Relaxed structures from a DFT study of these cases:
- O on As's site with added H near the interface of Al2O3 on As-terminated In0.5Ga0.5As(001)
- O on As's site near the interface of Al2O3 on As-terminated In0.5Ga0.5As(001)

They can include metastable forms and reference structures, such as a clean host or a free molecule. Learned potentials proposed many of the starting structures, and made any amorphous part.

A periodic cell (Al58As55Ga24H4In24O82, charge -1), relaxed in r2SCAN:
247
Lattice="11.849 0 0 0 11.7451 0 -0.5169 -0.4714 31.2563" pbc="T T T"
As 0.9 0.685 0.203
As 7.957 2.045 0.24
As 4.122 4.67 0.209
As 8.094 7.71 0.238
As 10.597 4.755 0.4
H 5.231 5.682 0.453
As 0.62 6.43 0.516
As 3.421 9.286 0.621
As 9.577 9.661 0.64
In 11.76 2.684 1.573
In 5.742 8.671 1.565
Ga 2.601 11.398 1.606
In 5.693 2.863 1.682
Ga 8.493 11.701 1.747
Ga 2.584 5.646 1.908
Ga 8.96 5.875 1.852
In 11.648 8.542 1.9
As 4.064 1.231 3.012
As 10.047 1.316 3.125
As 7.342 4.344 3.118
As 4.137 7.125 3.188
As 7.218 10.117 3.207
As 1.376 4.046 3.3
As 1.35 10.065 3.314
As 10.085 7.214 3.518
Ga 8.647 2.754 4.595
Ga 2.8 2.647 4.683
In 5.649 5.629 4.698
Ga 2.757 8.562 4.693
In 11.534 11.538 4.689
In 5.609 11.589 4.653
In 11.67 5.568 4.789
Ga 8.598 8.675 4.777
As 1.37 1.217 6.127
As 7.275 1.281 6.096
As 7.237 7.13 6.149
As 4.099 4.127 6.183
As 9.984 4.141 6.171
As 1.401 7.106 6.187
As 4.083 10.066 6.151
As 9.984 10.098 6.219
In 11.638 2.692 7.628
Ga 2.714 5.61 7.65
Ga 8.617 5.658 7.607
In 5.659 8.578 7.644
In 11.603 8.568 7.645
Ga 2.7 11.501 7.623
Ga 8.614 11.566 7.637
In 5.709 2.697 7.66
As 4.067 1.228 9.08
As 10.005 1.262 9.086
As 1.325 4.188 9.14
As 7.263 4.223 9.106
As 4.084 7.066 9.096
As 9.985 7.087 9.094
As 1.355 10.042 9.101
As 7.287 10.029 9.078
Ga 8.643 2.749 10.542
Ga 2.697 8.509 10.545
In 5.653 11.465 10.519
Ga 2.742 2.72 10.576
In 5.649 5.636 10.645
In 11.486 5.59 10.647
Ga 8.635 8.558 10.591
In 11.601 11.531 10.558
As 7.299 1.205 11.874
As 1.31 1.32 12.002
As 1.329 7.037 12.014
As 4.08 9.975 11.964
As 10.047 10.017 12.007
As 4.13 4.1 12.134
As 7.228 7.12 12.106
As 9.86 4.163 12.177
Ga 2.686 11.486 13.303
Ga 8.75 -0.12 13.381
In 5.793 2.54 13.542
Ga 2.654 5.567 13.524
In 11.623 8.532 13.502
In 11.582 2.737 13.601
In 5.685 8.652 13.591
Ga 8.463 5.666 13.723
As 4.052 1.082 14.784
As 1.341 10.158 14.815
As 4.008 7.069 14.916
As 7.376 10.261 14.862
As 9.887 1.363 15.013
As 9.96 7.097 14.951
As 1.298 4.21 15.143
O 7.512 4.903 15.229
Ga 7.668 2.958 15.386
Ga 2.766 2.51 16.336
Ga 2.835 8.827 16.3
Ga 8.773 8.796 16.296
In 5.665 -0.186 16.442
In 5.743 5.697 16.382
In -0.219 -0.169 16.507
In 11.485 5.756 16.618
H 8.532 0.795 17.46
As 0.728 8.005 17.527
As 6.65 7.952 17.511
As 7.279 1.644 17.599
As 4.587 3.581 17.592
As 2.035 0.572 17.686
As 4.701 9.549 17.866
As 10.61 9.519 17.892
As 10.01 4.545 18.39
H 1.023 7.755 18.993
Al 3.103 4.032 19.356
O 9.652 -0.095 19.701
O 1.513 4.754 19.757
O 0.05 2.101 19.898
Al -0.092 3.904 19.899
O 7.005 5.955 19.869
Al 7.002 7.886 19.919
Al 1.592 1.135 19.982
Al 7.461 1.86 20.048
Al 8.784 5.811 20.03
O 7.004 9.67 20.155
O 4.536 0.379 20.313
Al 10.412 1.265 20.368
O 2.825 2.531 20.425
Al 8.384 10.758 20.421
O 9.097 2.473 20.504
O 3.916 5.216 20.52
O 8.819 7.601 20.475
Al 5.674 10.869 20.569
O 6.094 2.841 20.703
O 7.165 0.259 20.813
Al 4.499 1.991 20.761
Al 5.567 5.786 20.858
Al 2.228 5.899 21.021
O 5.531 7.556 21.092
O 1.143 -0.019 21.224
O 2.697 7.586 21.385
O 0.454 6.43 21.589
O 11.287 3.818 21.712
O 8.839 5.037 21.67
Al 9.855 8.373 21.743
O -0.265 8.949 21.812
O 9.185 10.046 21.867
Al 4.216 8.365 21.989
O 4.806 10.081 21.994
Al 9.342 3.376 22.064
O 10.516 1.033 22.197
Al 1.127 7.918 22.344
Al 0.704 10.471 22.296
O 6.282 5.158 22.405
O 4.407 2.708 22.487
Al 6.203 3.355 22.46
O 2.099 4.888 22.534
O 7.821 2.591 22.68
Al 0.277 5.069 22.66
Al 2.815 3.366 22.909
Al 7.944 5.954 22.932
O 9.293 7.248 23.04
O 1.973 9.478 22.992
Al 9.836 11.266 22.956
Al -0.374 2.134 23.262
O 1.342 2.552 23.349
Al 4.852 11.022 23.555
O 5.938 0.795 23.726
O 4.137 7.77 23.702
O 11.396 10.857 23.677
O 10.096 3.149 23.752
O 8.539 0.03 23.997
Al 7.524 1.497 24.024
O 3.584 0.561 24.12
O 1.275 7.389 24.061
O 6.107 3.204 24.316
O -0.319 5.243 24.338
O 7.092 7.077 24.264
O 8.303 4.919 24.405
O 6.191 10.056 24.353
Al 4.688 1.968 24.461
Al 2.62 8.643 24.523
O 3.302 3.354 24.687
Al 8.823 7.653 24.722
Al 5.405 7.234 24.796
O 9.084 9.324 24.837
O 3.815 10.017 24.821
O -0.022 1.47 24.916
Al 9.971 4.487 24.98
Al 7.803 10.421 24.953
Al 6.68 4.674 25.112
Al 1.533 2.404 25.242
Al -0.133 -0.223 25.284
O 5.125 5.537 25.304
Al 0.858 6.206 25.309
Al 3.038 -0.274 25.65
O 7.942 1.703 25.799
O 1.342 10.764 25.841
Al 3.638 4.666 25.869
O 2.489 5.931 25.947
O 9.667 6.741 25.951
Al 5.368 9.91 25.975
O 2.48 1.311 26.292
O 4.984 1.962 26.279
O 1.007 3.665 26.297
O 5.348 8.151 26.322
O 2.275 8.479 26.288
O 10.379 0.102 26.445
O 9.881 3.533 26.48
Al 9.584 1.734 26.575
O 7.109 10.348 26.588
Al 6.598 2.347 26.768
O 6.822 4.114 26.759
O 0.343 6.764 26.913
O 4.405 11.114 26.89
Al 10.596 7.541 27.239
O 11.16 9.248 27.236
Al 1.15 9.578 27.287
Al 3.533 2.039 27.548
O 3.554 3.866 27.483
Al 2.177 7.026 27.471
Al 10.666 10.845 27.926
Al 1.123 3.653 28.022
Al 5.224 7.648 28.046
O 3.856 6.542 28.245
Al 7.735 10.023 28.214
Al 9.715 3.728 28.328
O 8.455 8.449 28.279
O 0.515 11.132 28.325
O 9.416 1.945 28.359
O 6.938 2.033 28.433
Al 6.771 4.867 28.353
O 6.604 6.604 28.411
O 1.889 2.128 28.645
O 1.799 8.481 28.628
O -0.472 4.11 28.725
O 1.708 5.301 28.724
O 9.094 11.114 28.679
Al 4.784 11.217 28.653
O 8.478 4.937 28.765
O 10.374 6.763 28.842
O 4.722 9.172 28.807
O 4.496 1.342 28.905
Al 3.636 4.909 29
O 6.589 11.159 29.013
Al 8.462 6.868 29.085
Al 8.04 0.801 29.19
O 5.458 4.114 29.245
O 3.012 11.057 29.225
Al 1.573 0.45 29.352
Al -0.052 5.744 29.361
Al 3.069 9.291 29.588
Al 5.706 2.363 29.707
H 9.497 9.409 30.472

A periodic cell (Al58As55Ga24H4In24O82, charge +1), relaxed in r2SCAN:
247
Lattice="11.849 0 0 0 11.7451 0 -0.5169 -0.4714 31.2563" pbc="T T T"
As 0.898 0.74 0.213
As 4.128 4.73 0.227
As 7.943 2.074 0.261
As 8.09 7.752 0.254
As 10.616 4.845 0.42
H 5.236 5.752 0.433
As 0.642 6.509 0.522
As 3.428 9.355 0.643
As 9.568 9.71 0.653
In 11.774 2.758 1.566
In 5.753 8.736 1.567
Ga 2.609 11.475 1.608
In 5.694 2.95 1.702
Ga 8.496 0.012 1.767
Ga 2.593 5.727 1.92
Ga 8.966 5.955 1.868
In 11.654 8.622 1.903
As 4.059 1.323 3.019
As 10.051 1.402 3.126
As 7.344 4.438 3.132
As 4.142 7.211 3.2
As 7.209 10.191 3.22
As 1.376 4.126 3.305
As 1.352 10.152 3.317
As 10.085 7.305 3.528
In 5.607 -0.059 4.643
Ga 8.648 2.85 4.584
Ga 2.801 2.742 4.687
In 5.66 5.738 4.714
Ga 2.76 8.657 4.688
In 11.542 11.634 4.687
In 11.667 5.654 4.774
Ga 8.599 8.772 4.779
As 1.368 1.321 6.142
As 7.268 1.387 6.086
As 4.071 10.184 6.149
As 4.095 4.235 6.187
As 9.966 4.255 6.17
As 1.385 7.207 6.169
As 7.222 7.264 6.182
As 9.977 10.206 6.22
Ga 8.605 -0.058 7.613
In 5.71 2.805 7.643
In 11.615 2.802 7.603
Ga 2.699 5.727 7.618
Ga 8.605 5.778 7.602
In 11.6 8.673 7.62
Ga 2.704 11.613 7.627
In 5.658 8.754 7.662
As 4.078 1.347 9.096
As 9.998 1.36 9.082
As 1.294 4.309 9.108
As 7.268 4.319 9.104
As 4.039 7.227 9.052
As 9.96 7.234 9.093
As 1.333 10.16 9.094
As 7.259 10.244 9.126
Ga 2.693 2.827 10.509
Ga 8.671 2.853 10.524
In 5.616 5.792 10.527
Ga 2.676 8.656 10.529
In 11.586 -0.114 10.551
In 5.688 -0.037 10.637
In 11.461 5.711 10.6
Ga 8.615 8.738 10.559
As 1.302 1.422 11.988
As 4.036 4.3 12.002
As 1.25 7.196 11.979
As 7.198 7.26 11.991
As 4.088 10.12 11.954
As 7.316 1.512 12.083
As 9.992 10.202 12.055
As 9.87 4.251 12.158
Ga 2.74 -0.092 13.29
Ga 2.591 5.714 13.413
Ga 8.669 0.005 13.496
In 5.803 3.11 13.541
Ga 8.238 5.633 13.529
In 11.504 8.611 13.496
In 5.672 8.729 13.521
In -0.22 2.877 13.578
O 6.881 4.733 14.556
As 4.178 1.346 14.721
As 3.958 7.158 14.813
As 1.385 10.2 14.757
As 9.768 7.043 14.877
As 7.372 10.276 14.889
As 10.174 1.317 15.141
As 1.383 4.27 15.104
In 5.608 5.676 16.189
Ga 2.826 8.834 16.23
In 5.536 -0.223 16.309
Ga 8.737 8.769 16.312
Ga 2.823 2.552 16.37
In 11.498 5.789 16.382
In -0.035 11.455 16.597
Ga 9.12 2.551 16.95
As 6.598 7.894 17.435
As 0.708 7.955 17.46
As 4.664 3.597 17.588
As 2.171 0.569 17.702
H 8.262 0.18 17.812
As 4.666 9.53 17.804
As 7.242 1.319 17.854
As 10.616 9.458 17.898
As 10.081 4.507 18.266
H 1.007 7.599 18.902
Al 3.121 3.969 19.342
O 9.68 -0.22 19.724
O 1.499 4.662 19.716
O 6.931 5.879 19.796
O 0.065 1.964 19.928
Al -0.055 3.746 19.879
Al 6.966 7.831 19.852
Al 1.641 1.042 19.995
Al 8.671 5.688 19.984
O 7.01 9.615 20.116
O 4.622 0.312 20.328
Al 7.506 1.73 20.295
O 2.858 2.452 20.386
O 8.834 7.465 20.363
Al 10.478 1.061 20.504
O 9.189 2.337 20.524
O 3.891 5.154 20.517
Al 8.42 10.653 20.479
O 6.097 2.764 20.729
Al 5.734 10.807 20.681
Al 4.509 1.915 20.802
Al 5.53 5.747 20.85
O 7.227 0.129 21.018
Al 2.206 5.827 21.01
O 5.518 7.518 21.054
O 1.201 -0.112 21.231
O 2.704 7.507 21.385
O 11.219 3.861 21.592
O 8.79 4.954 21.609
O 0.447 6.386 21.563
Al 9.91 8.227 21.631
O -0.241 8.89 21.802
O 9.196 9.855 21.85
Al 9.388 3.322 22.023
Al 4.208 8.306 22.003
O 4.818 10.015 22.035
O 10.57 0.763 22.276
Al 1.148 7.857 22.349
Al 0.712 10.411 22.333
O 6.277 5.13 22.386
O 4.381 2.669 22.497
Al 6.186 3.333 22.466
O 2.048 4.79 22.499
O 7.82 2.549 22.619
Al 0.238 5.012 22.627
Al 2.772 3.29 22.94
Al 7.957 5.899 22.923
O 9.333 7.16 22.967
O 1.998 9.404 22.999
Al 9.778 10.826 23.211
Al -0.387 1.865 23.348
O 1.293 2.459 23.364
Al 4.838 10.973 23.593
O 5.928 0.759 23.721
O 10.139 3.014 23.681
O 4.156 7.711 23.71
O -0.389 10.712 23.79
O 8.524 0.022 23.997
Al 7.519 1.473 24
O 3.581 0.512 24.142
O 1.28 7.308 24.056
O 7.135 7.077 24.205
O 6.133 3.157 24.301
O -0.357 5.179 24.314
O 8.339 4.852 24.387
O 6.187 10.029 24.387
Al 4.686 1.924 24.475
Al 2.628 8.572 24.548
O 9.106 9.441 24.51
Al 8.857 7.719 24.604
O 3.288 3.312 24.693
Al 5.446 7.19 24.787
Al 9.996 4.313 24.914
O 3.815 9.96 24.851
O -0.007 1.37 25.015
Al 7.774 10.456 24.973
Al 6.716 4.609 25.128
Al 1.528 2.355 25.278
O 5.167 5.488 25.288
Al 0.847 6.127 25.308
Al -0.108 -0.324 25.387
Al 3.061 -0.316 25.689
O 7.931 1.657 25.798
Al 3.66 4.636 25.869
O 2.49 5.88 25.94
O 9.615 6.953 25.935
O 1.391 10.721 25.92
Al 5.375 9.847 26.004
O 2.499 1.279 26.313
O 4.988 1.948 26.282
O 0.984 3.642 26.29
O 5.377 8.089 26.321
O 2.271 8.417 26.306
O 10.341 0.015 26.474
O 9.888 3.452 26.452
Al 9.565 1.655 26.599
O 7.168 10.253 26.606
Al 6.601 2.3 26.789
O 6.846 4.066 26.77
O 0.322 6.717 26.893
O 4.455 11.092 26.893
Al 10.604 7.541 27.246
O 11.175 9.24 27.253
Al 1.17 9.535 27.33
O 3.554 3.845 27.483
Al 2.166 6.964 27.482
Al 3.533 2.024 27.569
Al 1.12 3.642 28.021
Al 10.662 10.811 27.993
Al 5.234 7.606 28.055
O 3.865 6.504 28.238
Al 9.719 3.692 28.313
Al 7.738 9.998 28.272
O 9.415 1.913 28.369
Al 6.782 4.83 28.366
O 6.618 6.567 28.426
O 8.457 8.439 28.352
O 0.506 11.115 28.363
O 6.94 1.999 28.451
O 1.891 2.121 28.646
O 11.372 4.086 28.724
O 1.699 5.294 28.712
O 1.803 8.431 28.652
O 9.091 11.097 28.736
Al 4.785 11.197 28.665
O 8.492 4.899 28.765
O 10.37 6.74 28.835
O 4.725 9.138 28.799
O 4.494 1.319 28.918
Al 3.648 4.884 29.007
O 6.584 11.143 29.026
Al 8.468 6.843 29.104
Al 8.038 0.784 29.232
O 5.457 4.082 29.246
O 3.005 11.028 29.196
Al 1.576 0.443 29.362
Al -0.07 5.721 29.379
Al 3.076 9.264 29.593
Al 5.706 2.337 29.724
H 9.486 9.451 30.486

A periodic cell (Al58As55Ga24H4In24O82, charge +1), relaxed in r2SCAN:
247
Lattice="11.849 0 0 0 11.7451 0 -0.5169 -0.4714 31.2563" pbc="T T T"
As 0.933 0.71 0.234
As 4.139 4.695 0.218
As 7.953 2.055 0.257
As 8.12 7.718 0.27
As 10.64 4.801 0.418
H 5.247 5.716 0.426
As 0.661 6.471 0.519
As 3.467 9.322 0.637
As 9.603 9.677 0.656
In 11.804 2.725 1.578
In 5.791 8.699 1.564
Ga 2.649 11.434 1.616
In 5.726 2.914 1.699
Ga 8.524 -0.021 1.76
Ga 2.621 5.687 1.919
Ga 9.004 5.907 1.878
In 11.69 8.581 1.906
As 4.11 1.273 3.026
As 10.089 1.352 3.13
As 7.391 4.381 3.143
As 4.184 7.166 3.198
As 7.256 10.141 3.226
As 1.42 4.082 3.314
As 1.399 10.101 3.326
As 10.135 7.251 3.535
Ga 8.7 2.787 4.602
Ga 2.855 2.69 4.686
In 5.711 5.69 4.707
Ga 2.811 8.605 4.696
In 5.661 11.633 4.654
In 11.589 11.585 4.688
In 11.722 5.608 4.79
Ga 8.649 8.714 4.782
As 1.433 1.258 6.143
As 7.338 1.304 6.112
As 4.171 4.168 6.184
As 10.038 4.186 6.186
As 1.458 7.143 6.192
As 7.286 7.193 6.184
As 4.137 10.119 6.164
As 10.043 10.135 6.222
In 5.78 2.735 7.648
In 11.702 2.738 7.62
Ga 2.798 5.66 7.623
Ga 8.673 5.705 7.606
In 11.667 8.615 7.633
Ga 2.768 11.55 7.636
Ga 8.677 11.588 7.637
In 5.725 8.674 7.668
As 4.162 1.27 9.108
As 10.084 1.274 9.077
As 1.432 4.226 9.118
As 7.334 4.251 9.111
As 4.133 7.145 9.088
As 10.037 7.151 9.098
As 1.418 10.082 9.113
As 7.347 10.107 9.158
Ga 8.747 2.769 10.494
Ga 2.828 2.762 10.56
In 5.713 5.716 10.578
In 11.612 5.663 10.555
Ga 2.769 8.582 10.556
Ga 8.687 8.582 10.626
In 5.748 11.577 10.617
In 11.668 11.555 10.562
As 1.429 1.328 11.985
As 7.404 1.37 12.013
As 1.358 7.118 12.01
As 4.196 10.003 12.008
As 10.079 10.088 12.047
As 10.079 4.129 12.05
As 4.179 4.236 12.118
As 7.323 7.042 12.142
Ga 2.841 -0.174 13.313
Ga 8.78 -0.082 13.45
Ga 2.649 5.63 13.496
In 11.615 8.551 13.515
In -0.12 2.747 13.554
In 5.954 2.885 13.566
Ga 8.591 5.375 13.57
In 5.792 8.609 13.594
O 7.648 4.046 14.719
As 4.216 1.288 14.784
As 1.367 10.257 14.782
As 9.891 6.99 14.902
As 3.922 7.196 14.882
As 7.42 10.253 14.897
As 10.12 1.328 15.056
As 1.353 4.239 15.139
Ga 8.537 2.989 16.044
Ga 8.791 8.733 16.276
Ga 2.799 8.947 16.279
In 5.66 -0.183 16.384
Ga 2.765 2.533 16.353
In 11.525 5.783 16.549
In -0.128 -0.218 16.604
In 5.077 5.958 16.819
As 0.743 8.003 17.511
As 6.549 8.007 17.53
H 8.482 0.625 17.6
As 2.107 0.583 17.725
As 7.287 1.563 17.657
As 4.55 3.583 17.676
As 10.607 9.463 17.9
As 4.64 9.651 17.87
As 9.944 4.527 18.232
H 1.06 7.737 18.969
Al 3.019 3.979 19.421
O 9.603 -0.176 19.677
O 1.415 4.698 19.728
Al -0.174 3.794 19.838
O 6.883 5.931 19.825
O -0.001 2.005 19.918
Al 6.921 7.876 19.927
Al 1.573 1.09 20.024
Al 8.646 5.751 19.969
Al 7.448 1.829 20.141
O 6.947 9.653 20.173
O 4.51 0.366 20.308
O 8.769 7.53 20.394
Al 10.396 1.108 20.462
O 9.118 2.386 20.5
O 2.774 2.495 20.489
O 3.828 5.196 20.529
Al 8.345 10.72 20.464
Al 5.636 10.855 20.617
O 6.05 2.818 20.705
Al 4.464 1.959 20.814
O 7.131 0.228 20.851
Al 5.478 5.781 20.878
Al 2.133 5.872 21.022
O 5.455 7.55 21.086
O 1.152 -0.078 21.241
O 2.641 7.549 21.391
O 11.153 3.894 21.577
O 8.745 5.001 21.603
O 0.39 6.424 21.581
Al 9.848 8.291 21.649
O -0.296 8.932 21.816
O 9.143 9.931 21.835
Al 9.333 3.361 22.008
Al 4.143 8.354 22.011
O 4.754 10.068 22.013
O 10.505 0.799 22.245
Al 0.67 10.444 22.337
O 6.233 5.16 22.402
Al 1.087 7.891 22.369
O 4.362 2.705 22.502
Al 6.162 3.361 22.459
O 1.99 4.814 22.498
O 7.787 2.598 22.633
Al 0.178 5.03 22.619
Al 2.722 3.3 22.896
Al 7.925 5.936 22.923
O 9.296 7.203 22.976
O 1.951 9.436 23.007
Al 9.743 10.902 23.184
Al 11.415 1.887 23.33
O 1.248 2.47 23.344
Al 4.801 11.008 23.577
O 5.891 0.791 23.7
O 10.101 3.041 23.668
O 4.107 7.742 23.711
O 11.42 10.772 23.781
O 8.48 0.065 23.987
Al 7.475 1.518 24.001
O 3.544 0.542 24.131
O 1.232 7.345 24.073
O 7.098 7.11 24.206
O 6.102 3.179 24.306
O -0.398 5.203 24.314
O 8.307 4.888 24.389
O 6.149 10.065 24.373
Al 4.647 1.957 24.459
O 9.074 9.48 24.497
Al 8.822 7.759 24.612
Al 2.587 8.602 24.554
O 3.239 3.334 24.669
Al 5.405 7.212 24.777
O 3.779 9.99 24.842
Al 9.959 4.33 24.904
O -0.053 1.41 25.009
Al 7.74 10.488 24.957
Al 6.681 4.638 25.121
Al 1.496 2.386 25.257
O 5.128 5.51 25.279
Al 0.811 6.142 25.31
Al -0.139 -0.286 25.383
Al 3.026 -0.287 25.678
O 7.897 1.679 25.801
Al 3.619 4.654 25.85
O 2.461 5.909 25.935
O 9.581 6.997 25.945
O 1.355 10.746 25.915
Al 5.341 9.871 25.991
O 2.461 1.306 26.301
O 4.953 1.972 26.273
O 0.961 3.673 26.279
O 5.344 8.113 26.311
O 2.247 8.449 26.314
O 9.857 3.474 26.445
O 10.313 0.037 26.473
Al 9.536 1.677 26.589
O 7.139 10.267 26.593
Al 6.566 2.328 26.786
O 6.816 4.093 26.764
O 0.297 6.734 26.902
O 4.423 11.117 26.884
Al 10.581 7.566 27.253
O 11.153 9.262 27.265
Al 1.146 9.563 27.336
O 3.525 3.865 27.47
Al 2.144 6.991 27.477
Al 3.506 2.043 27.556
Al 1.1 3.658 28.01
Al 5.214 7.625 28.044
Al 10.639 10.836 27.991
O 3.842 6.527 28.236
Al 9.696 3.71 28.304
Al 7.713 10.016 28.259
O 9.389 1.931 28.361
O 6.912 2.026 28.449
Al 6.761 4.852 28.36
O 6.596 6.588 28.425
O 8.43 8.459 28.364
O 0.483 11.143 28.364
O 1.866 2.137 28.642
O 11.351 4.105 28.708
O 1.684 5.303 28.712
O 1.78 8.453 28.657
O 9.067 11.113 28.733
Al 4.763 11.217 28.653
O 8.47 4.916 28.765
O 10.352 6.758 28.842
O 4.711 9.159 28.786
O 4.468 1.339 28.909
Al 3.624 4.9 28.994
O 6.561 11.167 29.009
Al 8.449 6.857 29.104
Al 8.013 0.801 29.216
O 5.434 4.102 29.234
O 2.988 11.04 29.198
Al 1.564 0.458 29.362
Al -0.083 5.735 29.367
Al 3.067 9.275 29.589
Al 5.677 2.357 29.72
H 9.518 9.411 30.485

A periodic cell (Al58As55Ga24H4In24O82, net moment 1 μB), relaxed in r2SCAN:
247
Lattice="11.849 0 0 0 11.7451 0 -0.5169 -0.4714 31.2563" pbc="T T T"
As 0.94 0.737 0.228
As 7.948 2.072 0.249
As 4.139 4.707 0.209
As 8.123 7.737 0.264
As 10.65 4.829 0.408
H 5.245 5.732 0.408
As 0.672 6.496 0.502
As 3.476 9.352 0.64
As 9.607 9.698 0.647
In 11.81 2.753 1.57
In 5.8 8.718 1.561
Ga 2.656 11.467 1.611
In 5.726 2.942 1.693
Ga 8.528 0.004 1.751
Ga 2.627 5.709 1.909
Ga 9.011 5.937 1.868
In 11.697 8.606 1.894
As 4.112 1.302 3.024
As 10.092 1.382 3.116
As 7.393 4.418 3.125
As 4.191 7.187 3.187
As 7.261 10.171 3.217
As 1.423 4.11 3.307
As 1.402 10.13 3.313
As 10.14 7.282 3.527
Ga 8.699 2.828 4.58
In 5.663 11.659 4.649
Ga 2.853 2.719 4.686
In 5.722 5.722 4.705
Ga 2.819 8.636 4.68
In 11.596 11.619 4.679
In 11.727 5.639 4.785
Ga 8.658 8.752 4.778
As 1.429 1.289 6.145
As 7.332 1.36 6.082
As 4.178 4.198 6.172
As 10.035 4.216 6.167
As 1.467 7.178 6.172
As 7.288 7.237 6.181
As 4.135 10.146 6.154
As 10.046 10.18 6.214
Ga 8.679 -0.08 7.606
In 11.683 2.768 7.621
Ga 2.806 5.696 7.607
Ga 8.681 5.744 7.592
In 11.684 8.657 7.616
Ga 2.771 11.576 7.637
In 5.765 2.755 7.652
In 5.724 8.713 7.676
As 4.155 1.286 9.117
As 10.065 1.319 9.094
As 1.442 4.247 9.083
As 7.332 4.284 9.088
As 4.135 7.168 9.083
As 10.055 7.19 9.067
As 1.419 10.117 9.113
As 7.325 10.228 9.108
Ga 8.695 2.805 10.515
In 11.66 5.707 10.519
Ga 8.717 8.732 10.498
In 11.669 -0.148 10.572
Ga 2.807 2.776 10.563
In 5.689 5.693 10.573
Ga 2.777 8.61 10.559
In 5.765 -0.09 10.679
As 7.277 7.266 11.942
As 1.397 1.369 12.015
As 10.12 4.154 12.017
As 1.37 7.152 12.019
As 4.195 10.032 12.008
As 10.076 10.127 12.03
As 7.368 1.472 12.112
As 4.153 4.213 12.106
Ga 8.911 5.93 13.097
Ga 2.811 -0.173 13.324
Ga 8.79 -0.042 13.469
Ga 2.663 5.631 13.488
In -0.194 8.633 13.516
In 5.754 8.63 13.636
In -0.166 2.732 13.663
In 5.829 2.929 13.734
As 4.173 1.206 14.834
As 1.437 10.217 14.826
As 4.058 7.011 14.919
As 9.958 7.074 14.908
As 7.417 10.266 14.887
As 10.02 1.346 15.121
As 1.389 4.215 15.17
O 6.894 4.082 15.253
Ga 8.307 3.126 16.187
Ga 2.868 8.777 16.247
Ga 8.746 8.748 16.302
Ga 2.768 2.447 16.433
In 5.64 11.484 16.446
In 5.615 5.479 16.453
In -0.149 -0.238 16.581
In 11.506 5.705 16.562
As 6.622 7.833 17.469
As 0.745 7.937 17.472
H 8.504 0.52 17.621
As 7.284 1.414 17.737
As 2.07 0.525 17.792
As 4.543 3.421 17.794
As 4.682 9.457 17.833
As 10.622 9.425 17.883
As 9.936 4.513 18.303
H 1.062 7.674 18.93
Al 3.007 3.977 19.451
O 9.624 -0.216 19.714
O 1.411 4.692 19.762
Al -0.184 3.799 19.877
O 6.902 5.913 19.856
Al 6.931 7.854 19.896
O -0.004 2.002 19.964
Al 8.671 5.746 19.998
Al 1.558 1.084 20.08
O 6.947 9.64 20.136
Al 7.47 1.765 20.166
O 4.55 0.368 20.292
O 8.771 7.527 20.419
Al 10.403 1.083 20.485
O 9.129 2.354 20.532
Al 8.353 10.685 20.482
O 2.744 2.511 20.642
O 3.832 5.187 20.559
Al 5.662 10.854 20.639
Al 4.508 1.988 20.727
O 6.112 2.813 20.707
O 7.157 0.185 20.948
Al 5.488 5.77 20.887
Al 2.138 5.865 21.048
O 5.462 7.541 21.081
O 1.144 -0.089 21.29
O 2.64 7.544 21.41
O 11.159 3.867 21.623
O 8.756 4.984 21.63
O 0.395 6.409 21.612
Al 9.85 8.274 21.673
O -0.297 8.917 21.845
O 9.135 9.905 21.869
Al 9.336 3.342 22.028
Al 4.154 8.342 22.006
O 4.757 10.059 22.015
O 10.502 0.767 22.271
O 6.241 5.149 22.421
Al 1.087 7.876 22.393
Al 0.661 10.427 22.371
O 4.419 2.668 22.485
Al 6.182 3.345 22.46
O 2.001 4.783 22.507
Al 0.197 5.008 22.641
O 7.799 2.579 22.662
Al 2.722 3.212 22.739
Al 7.931 5.922 22.933
O 9.302 7.186 22.999
O 1.943 9.421 23.036
Al 9.745 10.897 23.198
Al 11.418 1.874 23.33
O 1.252 2.436 23.31
Al 4.806 10.995 23.582
O 5.9 0.762 23.747
O 10.098 3.013 23.694
O 4.114 7.738 23.714
O 11.414 10.753 23.814
O 8.483 0.046 24.016
Al 7.48 1.5 24.02
O 3.542 0.528 24.118
O 1.242 7.319 24.094
O 7.101 7.09 24.227
O 6.112 3.166 24.317
O -0.397 5.186 24.328
Al 4.643 1.955 24.433
O 8.315 4.878 24.401
O 6.147 10.026 24.373
O 9.071 9.458 24.529
O 3.234 3.309 24.615
Al 8.822 7.739 24.63
Al 2.593 8.585 24.562
Al 5.405 7.201 24.781
Al 9.961 4.313 24.909
O 3.779 9.982 24.851
O -0.029 1.415 25.012
Al 7.731 10.465 24.961
Al 6.681 4.635 25.112
Al 1.532 2.399 25.209
O 5.124 5.498 25.27
Al 0.827 6.099 25.324
Al -0.126 -0.274 25.395
Al 3.028 -0.287 25.671
O 7.905 1.677 25.815
Al 3.612 4.625 25.806
O 2.486 5.91 25.942
O 1.361 10.748 25.932
O 9.581 6.981 25.967
Al 5.333 9.861 25.992
O 0.991 3.692 26.244
O 2.464 1.31 26.285
O 4.949 1.972 26.264
O 5.34 8.103 26.317
O 2.252 8.447 26.323
O 10.328 0.045 26.486
O 9.867 3.469 26.458
Al 9.539 1.676 26.6
O 7.125 10.267 26.599
Al 6.562 2.333 26.772
O 6.82 4.098 26.76
O 0.312 6.715 26.914
O 4.422 11.118 26.883
Al 10.6 7.555 27.25
O 11.158 9.253 27.272
Al 1.151 9.562 27.342
O 3.526 3.862 27.45
Al 3.511 2.042 27.535
Al 2.162 6.99 27.476
Al 1.112 3.66 27.981
Al 5.221 7.625 28.049
Al 10.638 10.829 27.994
Al 9.702 3.712 28.308
O 3.848 6.532 28.251
Al 7.703 10.023 28.263
O 9.39 1.935 28.375
O 6.908 2.03 28.438
Al 6.765 4.85 28.354
O 6.602 6.586 28.428
O 8.416 8.468 28.381
O 0.48 11.134 28.377
O 1.863 2.137 28.622
Al 4.762 11.223 28.648
O 11.363 4.108 28.69
O 1.697 5.295 28.705
O 1.786 8.45 28.664
O 9.063 11.118 28.728
O 8.473 4.916 28.767
O 10.354 6.761 28.842
O 4.717 9.162 28.788
O 4.463 1.343 28.903
Al 3.628 4.895 28.976
O 6.558 11.178 29.015
Al 8.451 6.861 29.099
Al 8.012 0.811 29.211
O 5.432 4.104 29.225
O 2.988 11.042 29.192
Al -0.07 5.737 29.349
Al 1.565 0.464 29.352
Al 3.072 9.278 29.589
Al 5.675 2.359 29.708
H 9.519 9.427 30.476
